Relaxed structures: Fm-3m KBr(100) on Cmce BaSiN2(010)

6 cells of KBr(100) on 3 of BaSiN2(010), with [011] along [10-1]; the film is strained by +2.6% and −3.5% in the plane and +0.4% along its normal. The learned potential PET-MAD placed the film on the substrate, for up to three pairs of terminations. DFT then relaxed up to 6 Å on each side of the interface, with the rest of the substrate held and the rest of the film rigid, and the same atoms of each slab alone.

The interface (48 Ba, 36 Br, 36 K, 96 N and 48 Si atoms), relaxed in r2SCAN+rVV10:
264
Lattice="5.5994 7.5741 0 -11.1989 7.5741 0 0 0 53.76" pbc="T T F"
Ba 0.004 3.434 6.813
Ba -8.394 7.945 6.82
Ba -2.795 7.945 6.82
Ba 2.805 7.945 6.82
Ba -5.595 11.008 6.813
Ba 0.004 11.008 6.813
N 0 0.67 7.528
N -2.798 3.132 7.529
N -5.6 8.244 7.528
N 0 8.244 7.528
N -8.398 10.707 7.529
N -2.798 10.707 7.529
N -6.998 5.689 7.612
N -4.199 5.685 7.615
N -1.398 5.689 7.612
N 1.401 5.685 7.615
N 4.201 5.689 7.612
N -4.199 13.259 7.615
Si -2.797 4.818 8.094
Si 2.802 4.818 8.094
Si -5.598 6.558 8.093
Si 0.002 6.558 8.093
Si -2.797 12.392 8.094
Si -5.598 14.132 8.093
Si 0.003 1.087 9.254
Si -2.796 2.716 9.256
Si -5.597 8.661 9.254
Si 0.003 8.661 9.254
Si -8.396 10.29 9.256
Si -2.796 10.29 9.256
N -1.398 1.9 9.818
N 1.403 1.901 9.817
N -2.797 4.391 9.827
N 2.803 4.391 9.827
N -5.598 6.987 9.824
N 0.002 6.987 9.824
N -6.998 9.474 9.818
N -4.196 9.476 9.817
N -1.398 9.474 9.818
N 1.403 9.476 9.817
N -2.797 11.966 9.827
N -5.598 14.561 9.824
Ba -5.598 4.317 10.55
Ba 0.001 4.317 10.55
Ba -8.395 7.06 10.547
Ba -2.796 7.06 10.547
Ba 2.804 7.06 10.547
Ba -5.598 11.891 10.55
Ba 0 0.492 12.496
Ba -2.8 3.295 12.496
Ba -5.599 8.066 12.496
Ba 0 8.066 12.496
Ba -8.399 10.869 12.496
Ba -2.8 10.869 12.496
N 0 3.176 13.212
N -8.399 8.185 13.212
N -2.8 8.185 13.212
N 2.8 8.185 13.212
N -5.599 10.75 13.212
N 0 10.75 13.212
N -6.999 5.681 13.261
N -4.2 5.681 13.261
N -1.4 5.681 13.261
N 1.4 5.681 13.261
N 4.2 5.681 13.261
N -4.2 13.255 13.261
Si -5.599 4.85 13.806
Si 0 4.85 13.806
Si -8.399 6.511 13.806
Si -2.8 6.511 13.806
Si 2.8 6.511 13.806
Si -5.599 12.424 13.806
Si 0 2.724 14.927
Si -8.399 8.637 14.927
Si -2.8 8.637 14.927
Si 2.8 8.637 14.927
Si -5.599 10.298 14.927
Si 0 10.298 14.927
N -1.4 1.893 15.472
N 1.4 1.893 15.472
N -5.599 4.398 15.521
N 0 4.398 15.521
N -8.399 6.963 15.521
N -2.8 6.963 15.521
N 2.8 6.963 15.521
N -6.999 9.468 15.472
N -4.2 9.468 15.472
N -1.4 9.468 15.472
N 1.4 9.468 15.472
N -5.599 11.972 15.521
Ba -2.8 4.279 16.237
Ba 2.8 4.279 16.237
Ba -5.599 7.082 16.237
Ba 0 7.082 16.237
Ba -2.8 11.853 16.237
Ba -5.599 14.656 16.237
Ba 0 3.295 18.181
Ba -8.399 8.066 18.181
Ba -2.8 8.066 18.181
Ba 2.8 8.066 18.181
Ba -5.599 10.869 18.181
Ba 0 10.869 18.181
N 0 0.611 18.897
N -2.8 3.176 18.897
N -6.999 5.681 18.947
N -4.2 5.681 18.947
N -1.4 5.681 18.947
N 1.4 5.681 18.947
N 4.2 5.681 18.947
N -5.599 8.185 18.897
N 0 8.185 18.897
N -8.399 10.75 18.897
N -2.8 10.75 18.897
N -4.2 13.255 18.947
Si -2.8 4.85 19.492
Si 2.8 4.85 19.492
Si -5.599 6.511 19.492
Si 0 6.511 19.492
Si -2.8 12.424 19.492
Si -5.599 14.085 19.492
Si 0 1.063 20.612
Si -2.8 2.724 20.612
Si -5.599 8.637 20.612
Si 0 8.637 20.612
Si -8.399 10.298 20.612
Si -2.8 10.298 20.612
N -1.4 1.893 21.157
N 1.4 1.893 21.157
N -2.8 4.398 21.207
N 2.8 4.398 21.207
N -5.599 6.963 21.207
N 0 6.963 21.207
N -6.999 9.468 21.157
N -4.2 9.468 21.157
N -1.4 9.468 21.157
N 1.4 9.468 21.157
N -2.8 11.972 21.207
N -5.599 14.537 21.207
Ba -5.599 4.279 21.922
Ba 0 4.279 21.922
Ba -8.399 7.082 21.922
Ba -2.8 7.082 21.922
Ba 2.8 7.082 21.922
Ba -5.599 11.853 21.922
Ba -0.001 8.074 23.846
Ba -8.405 10.85 23.848
Ba 0.001 0.512 23.861
Ba -2.801 3.274 23.853
Ba -5.592 8.087 23.867
Ba -2.811 10.838 23.871
N -0.005 3.171 24.618
N -6.999 5.669 24.594
N -4.201 5.665 24.616
N 4.193 5.705 24.638
N -8.384 8.177 24.582
N -2.755 8.152 24.582
N 2.782 8.188 24.618
N -0.001 10.739 24.597
N -5.654 10.774 24.573
N -4.203 13.258 24.592
N -1.399 5.656 24.654
N 1.397 5.676 24.67
Si -5.608 4.842 25.164
Si -0.001 4.831 25.195
Si -8.395 6.498 25.151
Si -2.804 6.492 25.169
Si 2.796 6.523 25.192
Si -5.603 12.439 25.157
Si -8.387 8.6 26.319
Si -2.804 8.604 26.316
Si -5.607 10.326 26.307
Si -0.016 10.319 26.332
Si 0.002 2.736 26.354
Si 2.791 8.616 26.352
N -4.206 9.466 26.699
N -1.402 1.884 26.85
N -9.785 9.46 26.808
N -6.991 9.454 26.841
N -1.418 9.475 26.846
N -5.618 4.423 26.888
N -0.002 4.405 26.933
N -8.396 6.918 26.871
N -2.833 6.926 26.893
N 2.804 6.946 26.928
N 1.381 9.459 26.852
N -5.572 12.006 26.877
Ba 2.85 4.232 27.423
Ba -0.06 7.121 27.419
Ba -2.838 4.178 27.479
Ba -5.598 7.156 27.523
Ba -5.533 14.761 27.504
Ba -2.848 11.743 27.557
K 2.855 7.916 29.804
K -0.586 10.205 29.879
K 0.089 3.774 30.112
K -7.551 9.008 30.057
Br -6.912 5.803 30.437
Br -4.067 9.656 30.402
Br 3.275 4.661 30.607
Br -0.253 7.026 30.639
Br -10.727 8.21 30.623
Br -3.108 3.45 30.652
K -3.458 6.612 30.697
K -4.709 12.668 30.795
Br -7.361 8.985 33.632
Br 0.073 3.934 33.708
K -6.886 5.824 33.748
K -4.084 9.617 33.742
Br -0.836 10.248 33.672
K 0.549 0.8 33.82
K -3.172 3.275 33.83
K 3.298 4.567 33.817
Br -3.612 6.465 33.845
K -0.291 7.106 33.829
Br 2.925 7.723 33.754
Br -4.575 12.768 33.891
Br 0.569 0.78 37.056
Br -3.164 3.305 37.056
K 0.102 3.936 37.056
Br 3.368 4.567 37.056
Br -6.897 5.83 37.056
K -3.631 6.461 37.056
Br -0.365 7.092 37.056
K 2.902 7.723 37.056
K -7.364 8.986 37.056
Br -4.097 9.617 37.056
K -0.831 10.248 37.056
K -4.564 12.773 37.056
K 0.569 0.78 40.34
K -3.164 3.305 40.34
Br 0.102 3.936 40.34
K 3.368 4.567 40.34
K -6.897 5.83 40.34
Br -3.631 6.461 40.34
K -0.365 7.092 40.34
Br 2.902 7.723 40.34
Br -7.364 8.986 40.34
K -4.097 9.617 40.34
Br -0.831 10.248 40.34
Br -4.564 12.773 40.34
Br 0.562 0.78 43.618
Br -3.171 3.305 43.618
K 0.114 3.944 43.627
Br 3.362 4.567 43.618
Br -6.904 5.83 43.618
K -3.619 6.469 43.627
Br -0.371 7.092 43.618
K 2.914 7.731 43.627
K -7.352 8.994 43.627
Br -4.104 9.617 43.618
K -0.819 10.256 43.627
K -4.552 12.781 43.627
K 0.57 0.78 46.889
K -3.163 3.304 46.889
Br 0.103 3.934 46.906
K 3.37 4.567 46.889
K -6.896 5.829 46.889
Br -3.63 6.459 46.906
K -0.363 7.091 46.889
Br 2.902 7.721 46.906
Br -7.363 8.984 46.906
K -4.096 9.616 46.889
Br -0.831 10.246 46.906
Br -4.563 12.771 46.906

The strained slab of Fm-3m KBr(100) alone (36 Br and 36 K atoms), relaxed in r2SCAN+rVV10:
72
Lattice="5.5994 7.5741 0 -11.1989 7.5741 0 0 0 30.24" pbc="T T F"
Br 0.568 0.78 6.915
Br -3.158 3.309 6.917
K 0.109 3.941 6.938
Br 3.368 4.573 6.913
Br -6.892 5.832 6.914
K -3.628 6.464 6.944
Br -0.362 7.097 6.92
K 2.903 7.727 6.945
K -7.364 8.984 6.944
Br -4.094 9.621 6.919
K -4.554 12.773 6.939
K -0.825 10.248 6.952
K 0.571 0.776 10.189
K -3.145 3.306 10.197
Br 0.099 3.932 10.202
K 3.37 4.562 10.188
K -6.892 5.821 10.194
Br -3.63 6.46 10.205
K -0.362 7.089 10.195
Br 2.903 7.719 10.206
Br -7.36 8.98 10.204
K -4.086 9.614 10.198
Br -0.823 10.242 10.207
Br -4.558 12.77 10.203
Br 0.57 0.775 13.477
Br -3.163 3.3 13.477
K 0.103 3.931 13.477
Br 3.37 4.562 13.477
Br -6.896 5.825 13.477
K -3.63 6.456 13.477
Br -0.363 7.087 13.477
K 2.903 7.718 13.477
K -7.363 8.981 13.477
Br -4.096 9.612 13.477
K -0.83 10.243 13.477
K -4.563 12.768 13.477
K 0.57 0.775 16.761
K -3.163 3.3 16.761
Br 0.103 3.931 16.761
K 3.37 4.562 16.761
K -6.896 5.825 16.761
Br -3.63 6.456 16.761
K -0.363 7.087 16.761
Br 2.903 7.718 16.761
Br -7.363 8.981 16.761
K -4.096 9.612 16.761
Br -0.83 10.243 16.761
Br -4.563 12.768 16.761
Br 0.563 0.775 20.04
Br -3.17 3.3 20.04
K 0.115 3.939 20.049
Br 3.363 4.562 20.04
Br -6.903 5.825 20.04
K -3.618 6.464 20.049
Br -0.37 7.087 20.04
K 2.915 7.726 20.049
K -7.351 8.989 20.049
Br -4.103 9.612 20.04
K -0.818 10.251 20.049
K -4.551 12.776 20.049
K 0.572 0.775 23.311
K -3.161 3.3 23.311
Br 0.104 3.93 23.327
K 3.371 4.562 23.311
K -6.894 5.824 23.311
Br -3.629 6.454 23.327
K -0.362 7.087 23.311
Br 2.904 7.717 23.327
Br -7.362 8.979 23.327
K -4.095 9.611 23.311
Br -0.829 10.241 23.327
Br -4.562 12.766 23.327
